Relaxed surfaces of W3Si (Pm-3n)

Miller indices refer to the conventional cell with roughly a = 4.9 Å. A slab's termination, or an adsorbate's site, needn't be the most stable one. Unless it was free, the lattice is the bulk crystal's, which may come from another functional.

A (110) slab (6 Si and 18 W atoms), relaxed in r2SCAN:
24
Lattice="4.9139 0 0 0 6.9493 0 0 0 25.1639" pbc="T T F"
Si 2.457 6.858 7.575
W 0 6.406 8.26
W 2.457 4.224 8.355
W 1.241 1.716 9.241
W 3.673 1.716 9.241
W 0 4.35 9.752
W 2.457 5.99 10.013
Si 2.457 3.475 10.879
Si 0 6.902 10.872
W 2.457 0.879 11.741
W 0 2.659 11.679
W 1.228 5.21 12.582
W 3.685 5.21 12.582
W 0 0.879 13.423
W 2.457 2.659 13.485
Si 0 3.475 14.285
Si 2.457 6.902 14.292
W 0 5.99 15.151
W 2.457 4.35 15.412
W 1.216 1.716 15.923
W 3.698 1.716 15.923
W 0 4.224 16.809
W 2.457 6.406 16.903
Si 0 6.858 17.589

A (110) slab (6 Si and 18 W atoms), relaxed in r2SCAN with the first 8 atoms held:
24
Lattice="4.9139 0 0 0 6.9493 0 0 0 24.2952" pbc="T T F"
W 2.457 4.343 10.845
W 0 6.081 10.845
W 1.228 1.737 11.713
W 3.685 1.737 11.713
W 0 4.343 12.582
W 2.457 6.081 12.582
Si 0 0 13.451
Si 2.457 3.475 13.451
W 2.457 0.57 7.539
W 0 2.905 7.539
W 1.228 5.212 8.447
W 3.685 5.212 8.447
W 0 0.895 8.961
W 2.457 2.58 8.961
Si 2.457 0.04 10.046
Si 0 3.435 10.046
W 2.457 0.976 14.306
W 0 2.499 14.306
W 1.228 5.212 15.136
W 3.685 5.212 15.136
W 0 0.737 16.095
W 2.457 2.738 16.095
Si 2.457 0.066 16.684
Si 0 3.409 16.684

A (211) slab (12 Si and 36 W atoms), relaxed in r2SCAN:
48
Lattice="6.9493 0 0 0 8.5111 0 0 0 25.7734" pbc="T T F"
W 2.374 3.705 7.611
W 4.576 7.96 7.611
W 1.889 0.653 7.859
Si 6.82 2.832 7.908
W 5.06 4.908 7.859
Si 0.129 7.088 7.908
W 4.191 2.253 8.418
W 2.758 6.509 8.418
W 6.017 0.75 9.379
W 0.932 5.005 9.379
W 1.675 2.083 9.834
W 5.274 6.339 9.834
Si 3.465 0.021 9.909
Si 3.484 4.277 9.909
W 6.129 3.577 10.421
W 0.82 7.833 10.421
W 4.335 2.158 11.364
W 2.614 6.414 11.364
Si 6.925 1.413 11.881
W 1.735 3.519 11.895
Si 0.025 5.668 11.881
W 5.214 7.774 11.895
W 2.587 0.731 12.366
W 4.362 4.987 12.366
W 6.062 3.524 13.407
W 0.887 7.78 13.407
W 5.21 0.737 13.879
Si 3.45 2.843 13.892
W 1.74 4.993 13.879
Si 3.499 7.098 13.892
W 0.861 2.097 14.41
W 6.089 6.353 14.41
W 2.654 0.678 15.353
W 4.295 4.934 15.353
W 5.15 2.172 15.939
Si 6.94 4.234 15.864
W 1.799 6.428 15.939
Si 0.009 8.49 15.864
W 2.543 3.506 16.395
W 4.407 7.761 16.395
W 0.717 2.003 17.356
W 6.233 6.258 17.356
Si 3.346 1.423 17.866
W 5.364 3.603 17.914
Si 3.604 5.679 17.866
W 1.585 7.859 17.914
W 5.848 0.551 18.162
W 1.101 4.806 18.162

A (210) slab (20 Si and 60 W atoms), relaxed in r2SCAN:
80
Lattice="4.9139 0 0 0 21.9755 0 0 0 25.7278" pbc="T T F"
Si 0 21.923 7.608
W 0 4.715 8.134
W 0 15.689 8.123
W 2.457 0.322 8.402
Si 2.457 3.337 8.424
W 2.457 5.956 8.435
Si 2.457 14.238 8.368
W 2.457 11.363 8.512
W 2.457 16.928 8.485
W 1.228 8.743 8.668
W 3.686 8.743 8.668
W 1.22 19.817 8.682
W 3.694 19.817 8.682
W 0 2.329 8.986
W 0 13.381 9.032
Si 0 17.652 9.617
Si 0 6.648 9.662
W 0 11.014 9.916
W 0 0.093 10.194
W 2.457 1.645 10.544
W 2.457 12.64 10.574
W 1.23 4.408 10.682
W 3.684 4.408 10.682
W 2.457 7.092 10.678
Si 2.457 9.881 10.715
W 1.235 15.387 10.675
W 3.679 15.387 10.675
W 2.457 18.101 10.677
Si 2.457 20.897 10.75
W 0 8.868 11.255
W 0 19.834 11.282
Si 0 2.21 11.721
Si 0 13.141 11.705
W 0 6.625 12.335
W 0 17.604 12.343
W 2.457 2.74 12.815
W 1.232 10.986 12.824
W 3.682 10.986 12.824
W 2.457 13.724 12.823
W 1.232 0.002 12.904
W 3.682 0.002 12.904
Si 2.457 5.494 12.864
W 2.457 8.248 12.913
Si 2.457 16.482 12.864
W 2.457 19.239 12.904
W 0 4.363 13.392
W 0 15.359 13.385
Si 0 8.777 14.007
Si 0 19.822 14.023
W 0 13.13 14.446
W 0 2.12 14.473
Si 2.457 1.107 15.013
W 1.23 6.579 15.046
W 3.684 6.579 15.046
Si 2.457 12.067 14.978
W 2.457 3.896 15.05
W 2.457 14.862 15.051
W 1.235 17.576 15.052
W 3.679 17.576 15.052
W 2.457 9.343 15.184
W 2.457 20.324 15.154
W 0 10.895 15.533
W 0 21.95 15.812
Si 0 4.34 16.066
Si 0 15.311 16.111
W 0 8.659 16.741
W 0 19.582 16.695
W 1.22 13.146 17.045
W 3.694 13.146 17.045
W 1.228 2.245 17.06
W 3.686 2.245 17.06
W 2.457 16.035 17.243
W 2.457 21.6 17.216
W 2.457 5.032 17.292
Si 2.457 7.651 17.304
W 2.457 10.666 17.326
Si 2.457 18.726 17.36
W 0 6.273 17.594
W 0 17.274 17.605
Si 0 11.04 18.12

A (111) slab (16 Si and 48 W atoms), relaxed in r2SCAN:
64
Lattice="6.9493 0 0 0 12.0365 0 0 0 26.0881" pbc="T T F"
W 0.494 10.641 7.482
W 5.321 0.277 7.568
W 1.17 1.277 7.551
Si 3.563 2.135 8.134
Si 0.022 8.156 8.175
W 6.253 2.408 8.805
W 1.641 4.079 8.801
W 2.77 8.572 8.838
W 2.523 11.445 8.784
W 5.936 5.271 8.913
W 5.158 10.202 8.861
Si 3.419 6.047 9.517
Si 0.022 12.029 9.626
W 0.772 6.475 10.099
W 1.79 2.08 10.202
W 4.406 3.509 10.2
W 5.2 8.08 10.196
W 0.949 9.467 10.217
W 4.262 0.485 10.255
Si 0.024 4.022 10.935
Si 3.468 10.024 10.951
W 1.752 0.024 11.648
W 6.07 1.509 11.615
W 2.637 4.543 11.629
W 5.166 6.054 11.63
W 2.567 7.469 11.626
W 6.091 10.505 11.632
Si 3.491 2.033 12.344
Si 6.936 7.998 12.29
W 0.895 2.498 13.024
W 5.206 4.026 13.05
W 0.825 5.51 13.028
W 1.731 10.017 13.039
W 4.3 8.532 13.061
W 4.369 11.544 13.064
Si 0.017 12.01 13.744
Si 3.461 6.044 13.798
W 5.227 1.982 14.44
W 2.596 0.497 14.473
W 2.617 3.538 14.456
W 6.041 6.574 14.462
W 1.692 7.989 14.458
W 6.111 9.499 14.459
Si 6.943 4.019 15.137
Si 3.498 10.021 15.153
W 0.787 1.521 15.833
W 4.424 4.576 15.871
W 1.725 5.963 15.892
W 0.932 10.534 15.888
W 5.264 11.963 15.886
W 4.247 7.567 15.989
Si 3.497 2.013 16.462
Si 6.894 7.996 16.571
W 1.684 3.84 17.227
W 6.245 5.47 17.25
W 2.461 8.772 17.175
W 5.998 2.597 17.305
W 5.116 9.964 17.288
W 2.778 11.635 17.283
Si 3.496 5.887 17.913
Si 0.088 11.908 17.954
W 4.644 0.729 18.537
W 1.847 1.729 18.52
W 3.969 3.402 18.606

A (100) slab (12 Si and 36 W atoms), relaxed in r2SCAN:
48
Lattice="6.9493 0 0 0 6.9493 0 0 0 29.4816" pbc="T T F"
W 1.737 1.737 7.58
Si 3.508 3.508 8.564
Si 6.915 6.915 8.564
W 4.293 0.929 8.773
W 6.131 2.546 8.773
W 0.929 4.293 8.773
W 2.546 6.131 8.773
W 5.212 5.212 9.577
W 1.737 1.737 9.886
W 6.117 0.895 11.094
W 4.307 2.579 11.094
Si 6.911 3.513 11.082
W 2.579 4.307 11.094
W 0.895 6.117 11.094
Si 3.513 6.911 11.082
W 5.212 5.212 12.157
W 1.737 1.737 12.349
W 4.343 0.866 13.527
W 6.081 2.609 13.527
Si 3.485 3.485 13.517
W 0.866 4.343 13.527
W 2.609 6.081 13.527
Si 6.939 6.939 13.517
W 5.212 5.212 14.687
W 1.737 1.737 14.795
Si 3.464 0.011 15.964
W 6.084 0.868 15.955
W 4.34 2.607 15.955
Si 0.011 3.464 15.964
W 2.607 4.34 15.955
W 0.868 6.084 15.955
W 5.212 5.212 17.133
W 1.737 1.737 17.324
Si 0.039 0.039 18.4
W 4.37 0.833 18.387
W 6.054 2.642 18.387
Si 3.436 3.436 18.4
W 0.833 4.37 18.387
W 2.642 6.054 18.387
W 5.212 5.212 19.595
W 1.737 1.737 19.905
W 6.02 0.818 20.709
W 4.403 2.656 20.709
W 2.656 4.403 20.709
W 0.818 6.02 20.709
Si 3.441 0.034 20.917
Si 0.034 3.441 20.917
W 5.212 5.212 21.902

A (321) slab (16 Si and 48 W atoms), relaxed in r2SCAN with the first 24 atoms held:
64
Lattice="8.5111 0 0 2.837 10.6152 0 0 0 25.2463" pbc="T T F"
W 4.965 5.497 10.982
W 3.546 8.151 10.982
W 7.802 1.896 11.31
W 9.22 7.203 11.31
Si 5.674 9.857 11.31
Si 9.93 9.857 11.31
W 4.965 0.948 11.638
W 3.546 3.602 11.638
W 2.128 1.706 12.295
W 9.22 4.36 12.295
W 6.383 3.412 12.623
Si 2.837 6.066 12.623
Si 7.093 6.066 12.623
W 7.802 8.72 12.623
W 4.965 7.772 12.951
W 3.546 10.426 12.951
W 6.383 0.569 13.608
W 10.639 8.53 13.608
Si 4.256 2.275 13.936
Si 8.511 2.275 13.936
W 4.965 4.928 13.936
W 6.383 10.236 13.936
W 2.128 3.981 14.265
W 9.22 6.634 14.265
Si 0.082 0.108 7.627
Si 4.18 0.093 7.588
W 5.195 2.469 7.572
W 2.08 1.853 7.705
W 9.372 4.525 7.961
W 6.307 4.971 8.314
W 7.929 2.594 8.438
W 3.633 4.025 8.697
Si 4.27 6.765 8.717
Si 8.47 6.895 8.722
W 5.026 9.356 8.669
W 10.526 8.627 9.021
W 6.432 0.63 9.068
W 3.457 1.366 9.693
W 7.811 9.34 9.721
W 0.818 0.322 10.046
Si 1.401 3.046 10.045
Si 5.682 3.035 10.045
W 2.16 5.669 9.989
W 7.752 4.814 10.306
W 6.376 7.42 10.338
W 7.798 4.7 14.909
W 6.428 7.318 14.941
W 3.51 6.458 15.238
Si 4.227 9.113 15.172
Si 8.496 9.093 15.169
W 2.079 1.214 15.392
W 6.328 2.756 15.488
W 7.799 0.266 15.737
W 4.857 0.836 16.058
W 3.65 3.499 16.174
W 9.067 2.876 16.405
Si 5.742 5.179 16.526
W 10.558 8.078 16.525
Si 1.451 5.367 16.558
W 6.256 9.486 16.755
W 7.932 7.132 16.917
W 4.866 7.522 17.258
W 3.6 9.947 17.534
W 8.979 9.615 17.609

A (221) slab (28 Si and 84 W atoms), relaxed in r2SCAN:
112
Lattice="10.9878 0 0 -4.3951 13.1853 0 0 0 26.2057" pbc="T T F"
W 3.887 12.814 7.5
Si 10.83 0.021 7.585
W 6.276 6.372 7.615
W 5.227 3.628 8.029
W 3.067 10.236 8.027
W 9.826 2.531 8.23
W 3.579 5.872 8.2
W 1.299 12.52 8.211
Si 1.014 3.99 8.337
W 7.57 9.223 8.264
Si -1.165 10.542 8.322
W 7.514 4.244 8.714
W 5.34 10.924 8.722
W 7.22 1.401 8.946
W 1.665 1.29 8.983
Si 2.167 7.992 9.033
W 5.042 8.009 8.954
Si 4.349 1.422 9.06
W -0.532 7.903 9.073
W -1.214 5.09 9.494
W -3.387 11.706 9.489
W 7.764 7.169 9.668
W 1.067 10.543 9.74
W 3.263 3.932 9.756
W 9.845 0.646 9.861
Si 5.515 5.489 9.941
Si 3.286 12.102 9.953
W 1.036 5.838 10.229
W -1.152 12.441 10.251
W 0.604 2.84 10.629
W 6.034 2.847 10.661
Si 8.786 2.932 10.68
W -1.589 9.46 10.656
W 3.834 9.462 10.652
Si 6.61 9.479 10.672
W 3.267 6.599 11.045
W 5.457 0.007 11.086
W 3.304 2.055 11.448
W 1.117 8.657 11.442
Si 1.094 0.36 11.467
W 7.7 5.359 11.47
Si -1.082 6.96 11.485
W 5.49 11.914 11.487
W 7.672 0.747 11.894
W 5.487 7.332 11.863
Si 2.194 4.397 12.248
W -0.54 4.38 12.274
W 4.936 4.37 12.287
W -2.753 10.978 12.287
Si 0 10.987 12.267
W 2.75 10.959 12.303
W 9.886 1.455 12.703
W 7.699 8.036 12.678
W 3.283 0.177 13.099
Si 5.494 1.831 13.103
W 7.705 3.485 13.106
W 1.097 6.79 13.087
Si 3.296 8.424 13.103
W 5.496 10.058 13.119
W 1.101 2.208 13.503
W -1.106 8.812 13.528
W -1.642 5.87 13.919
W 3.842 5.889 13.903
Si 6.593 5.861 13.938
W -3.855 12.468 13.931
W 1.657 12.478 13.919
Si 4.399 12.451 13.958
W 3.315 2.915 14.312
W 1.105 9.516 14.342
Si -1.094 3.303 14.739
W 1.103 4.934 14.719
Si 7.675 9.888 14.721
W -1.108 11.489 14.735
W 7.684 1.607 14.758
W 5.475 8.19 14.763
W 5.531 3.655 15.119
W 3.325 10.249 15.16
Si 2.202 0.731 15.526
W 4.954 0.815 15.545
Si -0.017 7.369 15.534
W 10.384 0.823 15.577
W 2.758 7.386 15.554
W 8.182 7.388 15.55
W 7.745 4.406 15.955
W 5.557 11.01 15.977
W 1.142 3.017 16.345
Si 3.307 4.746 16.252
Si 1.078 11.359 16.264
W 5.526 6.305 16.465
W -1.171 9.679 16.537
W 3.329 12.916 16.45
W -1.008 5.142 16.717
W -3.181 11.758 16.712
Si 6.639 2.241 17.145
W 7.124 8.945 17.133
W 9.323 2.373 17.222
Si 4.425 8.856 17.173
W 3.768 2.262 17.26
W 1.551 8.839 17.252
W 1.253 5.924 17.484
W -0.921 12.604 17.492
Si 7.758 6.306 17.884
W -0.977 7.625 17.942
Si 5.578 12.858 17.869
W 1.162 1.132 17.976
W 5.293 4.328 17.994
W 3.013 10.976 18.006
W 5.76 0.035 18.177
W 3.526 6.611 18.178
Si 0.157 3.641 18.62
W 0.317 10.476 18.591
W 2.706 4.034 18.706

A (310) slab (28 Si and 84 W atoms), relaxed in r2SCAN:
112
Lattice="4.9139 0 0 0 31.0781 0 0 0 25.6173" pbc="T T F"
W 1.232 28.718 7.737
W 3.682 28.718 7.737
W 2.457 16.133 7.779
W 2.457 0.234 7.854
W 0 4.498 7.994
Si 2.457 18.769 8.026
W 0 20.165 7.988
Si 2.457 3.049 8.054
Si 0 10.718 8.31
Si 0 26.411 8.376
W 2.457 5.683 8.518
W 0 17.731 8.513
W 2.457 21.354 8.541
W 0 2.097 8.611
W 1.219 8.504 9.083
W 3.695 8.504 9.083
W 2.457 11.029 9.138
W 0 15.311 9.208
W 1.222 24.156 9.216
W 3.692 24.156 9.216
W 0 30.748 9.245
W 2.457 26.717 9.276
Si 2.457 13.981 9.429
Si 0 6.24 9.726
Si 0 21.873 9.771
W 0 12.861 9.919
Si 2.457 29.499 9.865
W 2.457 16.791 10.005
W 2.457 1.178 10.07
W 0 28.433 10.261
W 1.235 3.866 10.5
W 3.679 3.866 10.5
W 1.233 19.476 10.479
W 3.681 19.476 10.479
W 2.457 6.548 10.843
W 0 10.535 10.892
W 2.457 22.152 10.892
Si 0 17.131 11.139
W 0 26.09 11.07
Si 0 1.519 11.245
Si 2.457 9.321 11.258
W 2.457 12.042 11.429
Si 2.457 24.914 11.433
W 0 8.175 11.66
W 2.457 27.557 11.722
W 1.235 14.773 11.844
W 3.679 14.773 11.844
W 0 23.742 11.805
W 1.231 30.312 12.088
W 3.682 30.312 12.088
W 2.457 1.939 12.435
W 0 5.839 12.429
W 2.457 17.508 12.375
W 0 21.38 12.45
Si 0 12.452 12.652
Si 2.457 4.662 12.809
Si 2.457 20.201 12.809
Si 0 27.949 12.965
W 0 3.485 13.188
W 2.457 7.384 13.182
W 0 19.021 13.168
W 2.457 22.893 13.242
W 1.231 10.089 13.53
W 3.682 10.089 13.53
W 0 16.659 13.812
W 1.235 25.628 13.773
W 3.679 25.628 13.773
W 2.457 12.844 13.896
W 0 1.149 13.958
Si 2.457 15.488 14.185
W 2.457 28.36 14.188
Si 2.457 0.003 14.359
Si 0 7.805 14.372
W 0 14.311 14.547
Si 0 23.27 14.479
W 2.457 18.25 14.725
W 0 29.866 14.725
W 2.457 2.775 14.774
W 1.235 5.458 15.118
W 3.679 5.458 15.118
W 1.233 20.925 15.139
W 3.681 20.925 15.139
W 0 11.969 15.356
W 2.457 8.146 15.547
W 2.457 23.61 15.612
W 0 27.541 15.698
Si 2.457 10.903 15.752
Si 0 18.528 15.846
Si 0 3.084 15.892
Si 2.457 26.42 16.189
W 2.457 13.684 16.341
W 0 9.653 16.372
W 1.222 16.246 16.402
W 3.692 16.246 16.402
W 0 25.09 16.409
W 1.219 0.82 16.535
W 3.695 0.82 16.535
W 2.457 29.372 16.48
W 0 7.226 17.006
W 2.457 3.64 17.099
W 2.457 19.047 17.076
W 0 22.67 17.104
Si 0 13.991 17.242
Si 0 29.684 17.307
W 0 4.826 17.623
Si 2.457 6.275 17.563
W 0 20.237 17.63
Si 2.457 21.633 17.591
W 2.457 9.089 17.763
W 2.457 24.269 17.838
W 1.232 11.683 17.881
W 3.682 11.683 17.881
